Relaxed surfaces of Li2SbBiO6 (Pnn2)

Miller indices refer to the conventional cell with roughly a = 5.3 Å, b = 4.9 Å, c = 8.7 Å. A slab's termination, or an adsorbate's site, needn't be the most stable one. Unless it was free, the lattice is the bulk crystal's, which may come from another functional.

A (011) slab (12 Bi, 24 Li, 72 O and 12 Sb atoms), relaxed in r2SCAN with the first 48 atoms held:
120
Lattice="10.0497 0 0 0 10.6255 0 0 0 27.405" pbc="T T F"
Li 2.346 0 11.545
O 0.067 0.861 11.454
O 5.092 1.795 11.454
Li 7.371 2.656 11.545
Li 2.346 5.313 11.545
O 0.067 6.174 11.454
O 5.092 7.108 11.454
Li 7.371 7.969 11.545
O 1.283 3.551 12.436
O 6.308 4.418 12.436
O 1.283 8.863 12.436
O 6.308 9.731 12.436
Li 0.249 0 13.207
O 2.422 0.977 13.242
O 7.447 1.679 13.242
Li 5.274 2.656 13.207
Li 0.249 5.313 13.207
O 2.422 6.29 13.242
O 7.447 6.992 13.242
Li 5.274 7.969 13.207
O 3.675 3.517 13.95
O 8.7 4.452 13.95
O 3.675 8.83 13.95
O 8.7 9.764 13.95
Sb 6.878 0 14.118
Sb 1.853 2.656 14.118
Sb 6.878 5.313 14.118
Sb 1.853 7.969 14.118
O 5.141 0.894 14.491
O 0.116 1.762 14.491
O 5.141 6.207 14.491
O 0.116 7.075 14.491
Bi 3.303 0 14.941
Bi 8.328 2.656 14.941
Bi 3.303 5.313 14.941
Bi 8.328 7.969 14.941
O 6.418 3.633 15.055
O 1.393 4.336 15.055
O 6.418 8.946 15.055
O 1.393 9.648 15.055
O 7.667 0.861 15.769
O 2.642 1.795 15.769
O 7.667 6.174 15.769
O 2.642 7.108 15.769
Li 9.946 0 15.86
Li 4.921 2.656 15.86
Li 9.946 5.313 15.86
Li 4.921 7.969 15.86
Li 0.169 3.378 7.847
Li 5.193 4.592 7.847
O 3.66 3.588 8.229
O 8.684 4.381 8.229
O 3.598 8.751 8.2
O 8.623 9.844 8.2
O 4.797 0.954 8.943
O 9.896 1.756 8.926
O 4.871 6.213 8.926
O 9.821 7.015 8.943
Li 7.974 8.157 8.885
Li 2.949 10.437 8.885
Li 7.851 2.802 9.043
Li 2.826 5.167 9.043
O 6.082 3.575 9.519
O 1.057 4.394 9.519
O 6.147 8.802 9.622
O 1.122 9.792 9.622
Sb 9.32 0.029 9.773
Sb 4.237 2.642 9.793
Sb 9.262 5.327 9.793
Sb 4.295 7.94 9.773
O 7.587 0.961 10.209
O 2.562 7.008 10.209
O 2.529 1.737 10.256
O 7.554 6.232 10.256
Bi 5.748 0.003 10.581
Bi 0.723 7.967 10.581
Bi 0.713 2.659 10.657
Bi 5.738 5.31 10.657
O 8.894 8.979 10.802
O 3.869 9.616 10.802
O 8.877 3.651 10.852
O 3.852 4.318 10.852
O 8.85 3.519 16.791
O 3.825 4.45 16.791
O 8.903 8.903 16.764
O 3.879 9.691 16.764
Li 2.748 8.143 17.327
Li 7.772 10.451 17.327
O 4.99 1.622 17.485
O 10.015 6.348 17.485
O 10.025 0.936 17.643
Li 2.784 2.585 17.604
Li 7.809 5.384 17.604
O 5 7.034 17.643
O 1.199 3.522 18.196
O 6.224 4.448 18.196
O 1.236 8.814 18.335
O 6.261 9.781 18.335
Sb 9.433 2.633 18.461
Sb 4.408 5.337 18.461
Sb 9.452 8.021 18.459
Sb 4.427 10.573 18.459
O 2.746 0.893 18.725
O 7.771 7.076 18.725
O 7.666 1.814 18.874
O 2.641 6.155 18.874
Bi 5.783 2.653 19.07
Bi 0.758 5.316 19.07
Bi 0.887 0.092 19.366
O 3.991 3.653 19.427
O 9.016 4.316 19.427
Bi 5.912 7.877 19.366
O 3.937 9 19.527
O 8.962 9.595 19.527
Li 7.366 0.121 19.789
Li 2.341 7.848 19.789
O 5.329 0.924 20.08
O 0.304 7.045 20.08
O 0.038 1.845 20.165
O 5.063 6.124 20.165

A (010) slab (6 Bi, 12 Li, 36 O and 6 Sb atoms), relaxed in r2SCAN:
60
Lattice="5.3127 0 0 0 8.7393 0 0 0 29.2286" pbc="T T F"
O 0.806 6.462 7.373
O 3.601 8.042 7.392
O 0.934 0.776 7.476
Li 2.435 6.127 8.166
Sb 0.015 7.826 8.322
Bi 2.62 0.652 8.626
Li 0.131 2.404 8.614
O 4.503 0.78 9.417
O 1.818 2.301 9.624
O 4.345 6.686 9.678
O 1.584 7.987 9.654
O 4.339 3.643 9.774
O 1.835 5.081 9.818
Bi 0.011 5.256 10.819
Sb 2.68 3.584 10.877
Li 2.689 6.957 10.895
Li 5.241 1.694 11.011
O 0.972 3.614 11.869
O 3.551 5.042 11.933
O 3.543 2.211 12.028
O 0.899 6.548 12.223
O 0.868 0.678 12.337
O 3.647 7.982 12.322
Bi 2.671 0.841 13.366
Li 0.09 2.796 13.404
Li 2.653 6.043 13.377
Sb 0.013 7.902 13.369
O 4.452 0.655 14.427
O 1.691 7.979 14.414
O 1.77 2.23 14.647
O 4.426 6.6 14.581
O 4.347 3.609 14.814
O 1.795 5.025 14.802
Li 2.747 7.166 15.825
Li 5.309 1.673 15.852
Sb 2.67 3.532 15.86
Bi 0.015 5.211 15.863
O 0.991 3.612 16.906
O 3.525 5.048 16.892
O 3.555 2.179 17.006
O 0.886 6.58 17.2
O 0.894 0.672 17.296
O 3.628 7.984 17.36
Li 2.585 6.064 18.217
Li 0.032 2.587 18.333
Bi 2.667 0.887 18.41
Sb 0.023 7.953 18.352
O 4.491 0.711 19.41
O 1.683 8.012 19.454
O 1.689 2.317 19.55
O 4.241 3.617 19.575
O 4.474 6.671 19.604
O 1.846 5.149 19.812
Bi 5.277 5.021 20.603
Li 2.787 6.773 20.615
Sb 2.671 3.457 20.906
Li 5.091 1.757 21.062
O 0.944 3.672 21.836
O 3.591 5.146 21.752
O 3.462 2.093 21.856

A (011) slab (6 Bi, 12 Li, 36 O and 6 Sb atoms), relaxed in r2SCAN with the first 20 atoms held:
60
Lattice="5.3127 0 0 0 10.0497 0 0 0 26.5144" pbc="T T F"
O 1.762 3.733 11.545
O 0.894 8.758 11.545
Li 0 2.699 12.317
Li 2.656 7.724 12.317
O 4.336 4.872 12.352
O 3.633 9.897 12.352
O 0.861 1.1 13.059
O 1.795 6.125 13.059
Sb 2.656 4.303 13.227
Sb 0 9.328 13.227
O 3.551 2.566 13.6
O 4.418 7.591 13.6
Bi 2.656 0.728 14.051
Bi 0 5.753 14.051
O 0.977 3.843 14.165
O 1.679 8.868 14.165
O 4.452 0.067 14.879
O 3.517 5.092 14.879
Li 0 2.346 14.969
Li 2.656 7.371 14.969
O 0.834 0.991 7.392
O 1.823 6.016 7.392
Li 2.556 0.323 7.912
Li 0.101 5.348 7.912
O 3.583 2.223 8.082
O 4.386 7.248 8.082
O 0.809 3.562 8.762
O 1.847 8.586 8.762
Sb 5.279 1.703 8.941
Sb 2.69 6.728 8.941
O 3.589 4.989 9.361
O 4.38 10.014 9.361
Bi 2.639 3.17 9.707
Bi 0.017 8.195 9.707
O 1.643 1.29 9.968
O 1.014 6.314 9.968
O 4.437 2.512 10.595
Li 5.279 4.771 10.595
O 3.532 7.536 10.595
Li 2.69 9.796 10.595
O 1.79 1.234 15.908
O 0.866 6.259 15.908
Li 0.098 0.204 16.496
Li 2.558 5.228 16.496
O 4.386 2.388 16.753
O 3.583 7.413 16.753
O 1.826 3.622 17.367
O 0.831 8.647 17.367
Sb 2.676 1.799 17.588
Sb 5.293 6.824 17.588
O 3.606 0.103 17.97
O 4.363 5.128 17.97
Bi 5.308 3.235 18.44
Bi 2.661 8.26 18.44
O 1.044 1.261 18.58
O 1.613 6.286 18.58
Li 2.717 4.691 18.863
Li 5.252 9.716 18.863
O 3.41 2.691 19.265
O 4.559 7.715 19.265

A (112) slab (8 Bi, 16 Li, 48 O and 8 Sb atoms), relaxed in r2SCAN with the first 32 atoms held:
80
Lattice="7.2696 0 0 -0.4957 11.3568 0 0 0 25.3816" pbc="T T F"
Bi 5.328 1.802 10.732
Bi 5.08 7.481 10.732
O 5.083 5.333 10.806
O -0.163 7.059 10.981
Sb 7.022 5.039 11.062
Sb 6.774 10.718 11.062
Li 1.693 2.462 11.28
O 6.869 3.078 11.35
Li 1.446 8.141 11.28
O 1.691 4.842 11.398
O 1.343 0.63 11.885
O 3.788 2.645 11.872
O 5.926 0.404 12.157
O 2.871 9.669 12.424
O 0.02 9.548 12.57
O 4.847 7.543 12.811
O 6.937 5.332 13.062
O 1.927 7.22 13.201
Li 0 2.076 13.315
Li -0.248 7.754 13.315
Bi 1.693 5.165 13.522
Bi 1.446 10.843 13.522
O 1.696 3.017 13.597
O 3.72 4.743 13.771
Sb 3.635 2.724 13.853
Sb 3.387 8.402 13.853
Li 5.576 0.146 14.07
O 3.482 0.762 14.14
Li 5.328 5.825 14.07
O 5.574 2.526 14.189
O 0.401 0.329 14.662
O 4.73 9.671 14.676
Li 4.504 10.319 6.853
O 3.446 8.779 7.02
O 4.564 0.948 7.118
O 6.285 10.47 7.123
O 1.723 0.831 7.69
Bi 1.501 4.627 7.663
Bi 0.871 10.077 7.673
Li 6.42 0.813 7.767
O 1.466 6.844 7.829
O 3.554 5.355 7.887
Sb 3.362 7.294 8.108
Sb 3.34 1.639 8.353
Li 5.231 4.797 8.692
O 5.308 7.2 8.657
Li -0.069 7.002 8.809
O 4.817 2.932 9.09
O 2.236 3.135 9.067
O -0.069 4.973 9.105
O 6.757 0.697 9.686
O 0.772 9.814 9.879
O 3.728 0.608 9.955
O 3.075 7.678 10.047
Li 3.403 4.244 10.532
O 5.24 9.529 10.557
Li 3.349 10.174 10.627
O 1.955 9.399 14.917
O 6.612 7.359 15.155
O 3.833 7.24 15.369
O 1.34 5.187 15.626
O 3.629 2.941 15.919
Bi 5.691 2.82 16.235
O 5.869 4.831 16.472
Li 2.916 6.186 16.536
Bi 5.137 8.65 16.462
Sb 0.396 0.337 16.606
Li 1.917 3.502 16.624
Sb -0.039 6.3 16.609
O 0.415 2.37 16.653
O 5.674 0.782 16.783
O 6.815 9.832 16.961
Li 1.785 9.285 17.056
Li 3.416 11.276 17.097
O 2.089 0.188 17.327
O 1.501 7.165 17.417
O 3.689 9.477 17.515
O 5.883 7.153 17.733
O 1.983 4.652 18.308
O 1.09 5.542 18.454

A (012) slab (8 Bi, 16 Li, 48 O and 8 Sb atoms), relaxed in r2SCAN with the first 29 atoms held:
80
Lattice="5.3127 0 0 0 13.2235 0 0 0 27.277" pbc="T T F"
O 1.762 4.212 11.277
Sb 0 12.675 11.413
O 3.517 8.132 11.592
Li 0 2.982 11.668
O 0.861 1.229 11.849
O 1.679 11.934 12.149
O 4.336 5.025 12.411
Li 2.656 10.257 12.421
Bi 2.656 0.553 12.664
O 3.551 2.438 12.839
O 0.894 8.962 12.916
Sb 2.656 4.201 13.053
O 4.452 12.882 13.231
Li 2.656 7.732 13.308
O 1.795 5.979 13.488
O 0.977 3.46 13.789
Li 0 1.783 14.061
O 3.633 9.775 14.051
Bi 0 5.303 14.304
O 4.418 7.188 14.478
O 1.762 0.488 14.556
Sb 0 8.951 14.692
O 3.517 4.408 14.871
Li 0 12.482 14.948
O 0.861 10.728 15.128
O 1.679 8.21 15.428
O 4.336 1.301 15.69
Li 2.656 6.533 15.701
Bi 2.656 10.053 15.944
O 0.596 11.145 6.868
O 5.086 1.374 7.299
O 3.791 3.907 7.543
Li 0.817 9.424 7.754
Bi 5.034 12.573 7.837
O 1.788 7.827 8.042
Sb 0.025 3.026 8.297
O 3.143 12.421 8.308
O 0.925 4.814 8.407
Li 0.254 6.743 8.443
O 1.735 2.397 8.97
O 4.401 8.73 9.112
Li 2.437 0.673 9.309
Bi 2.713 4.267 9.357
O 3.648 6.103 9.619
O 0.821 12.715 9.617
Sb 2.677 7.905 9.698
Li 2.64 11.445 9.949
O 4.424 3.158 10.009
O 1.778 9.716 10.143
O 1.033 7.165 10.609
O 3.636 0.314 10.8
Li 5.3 5.635 10.902
Bi 0.011 8.998 11.008
O 4.428 10.92 11.144
O 3.542 11.925 16.201
Sb 2.633 0.501 16.342
O 0.82 5.222 16.264
Li 2.621 3.899 16.448
O 4.43 9.103 16.488
O 1.752 2.269 16.708
O 0.993 12.942 17.124
O 3.568 6.243 17.338
Li 5.262 11.364 17.483
Bi 5.278 1.59 17.658
O 4.28 3.522 17.781
O 1.815 9.927 17.865
Sb 5.176 5.251 18.018
Li 0.157 8.858 18.07
O 3.455 0.678 18.177
O 0.732 7.068 18.373
Li 2.39 2.792 18.864
O 1.509 4.625 18.935
O 4.634 10.303 18.974
Bi 2.542 6.479 19.129
O 0.918 1.636 19.393
Sb 2.872 10.135 19.496
Li 1.992 0.032 19.574
O 4.205 5.534 19.812
O 2.73 8.303 20.153
O 2.125 11.528 20.409
